Relaxed structures from a DFT study of anatase TiO2 with 1 Sr for Ti and 2 F for O in 16 formula units; lowest arrangement found, stress-free

They can include metastable forms, forms that only their symmetry keeps from distorting, and reference structures, such as a clean host or a free molecule. Many lattices were held, and may come from another functional. Learned potentials proposed many of the starting structures, and made any amorphous part.

A crystal, started in the anatase structure (SrTi15O30F2), relaxed in PBEsol with the lattice free:
{"group": "P-4m2", "cell": {"a": 7.55, "c": 10.025}, "sites": [["F", "2g", 0, 0.5, 0.7106], ["O", "2e", 0, 0, 0.2396], ["O", "2f", 0.5, 0.5, 0.2064], ["O", "2g", 0, 0.5, 0.2077], ["O", "4j", 0, 0.2477, 0.5344], ["O", "4j", 0, 0.2979, 0.9158], ["O", "4k", 0.2526, 0.5, 0.4557], ["O", "4k", 0.2537, 0.5, 0.0535], ["O", "8l", 0.2511, 0.2527, 0.3014], ["Sr", "1a", 0, 0, 0], ["Ti", "1b", 0.5, 0.5, 0], ["Ti", "2g", 0, 0.5, 0.0134], ["Ti", "4i", 0.2524, 0.2524, 0.5], ["Ti", "4j", 0, 0.2412, 0.7292], ["Ti", "4k", 0.254, 0.5, 0.2548]]}

A crystal, started in the anatase structure (SrTi15O30F2), relaxed in r2SCAN+rVV10 with the lattice free:
{"group": "P-4m2", "cell": {"a": 7.556, "c": 10.016}, "sites": [["F", "2g", 0, 0.5, 0.7099], ["O", "2e", 0, 0, 0.2405], ["O", "2f", 0.5, 0.5, 0.2068], ["O", "2g", 0, 0.5, 0.2082], ["O", "4j", 0, 0.2475, 0.534], ["O", "4j", 0, 0.2981, 0.9159], ["O", "4k", 0.2524, 0.5, 0.4559], ["O", "4k", 0.2537, 0.5, 0.0533], ["O", "8l", 0.2519, 0.2526, 0.3011], ["Sr", "1a", 0, 0, 0], ["Ti", "1b", 0.5, 0.5, 0], ["Ti", "2g", 0, 0.5, 0.0133], ["Ti", "4i", 0.2525, 0.2525, 0.5], ["Ti", "4j", 0, 0.2412, 0.7292], ["Ti", "4k", 0.2541, 0.5, 0.2548]]}

A crystal, started in the anatase structure (SrTi15O30F2), relaxed in LDA with the lattice free:
{"group": "P-4m2", "cell": {"a": 7.49, "c": 9.936}, "sites": [["F", "2g", 0, 0.5, 0.7106], ["O", "2e", 0, 0, 0.2398], ["O", "2f", 0.5, 0.5, 0.2063], ["O", "2g", 0, 0.5, 0.2085], ["O", "4j", 0, 0.248, 0.5339], ["O", "4j", 0, 0.2974, 0.9161], ["O", "4k", 0.2526, 0.5, 0.4558], ["O", "4k", 0.2535, 0.5, 0.0532], ["O", "8l", 0.2517, 0.2526, 0.3011], ["Sr", "1a", 0, 0, 0], ["Ti", "1b", 0.5, 0.5, 0], ["Ti", "2g", 0, 0.5, 0.014], ["Ti", "4i", 0.2523, 0.2523, 0.5], ["Ti", "4j", 0, 0.2416, 0.7295], ["Ti", "4k", 0.2541, 0.5, 0.255]]}
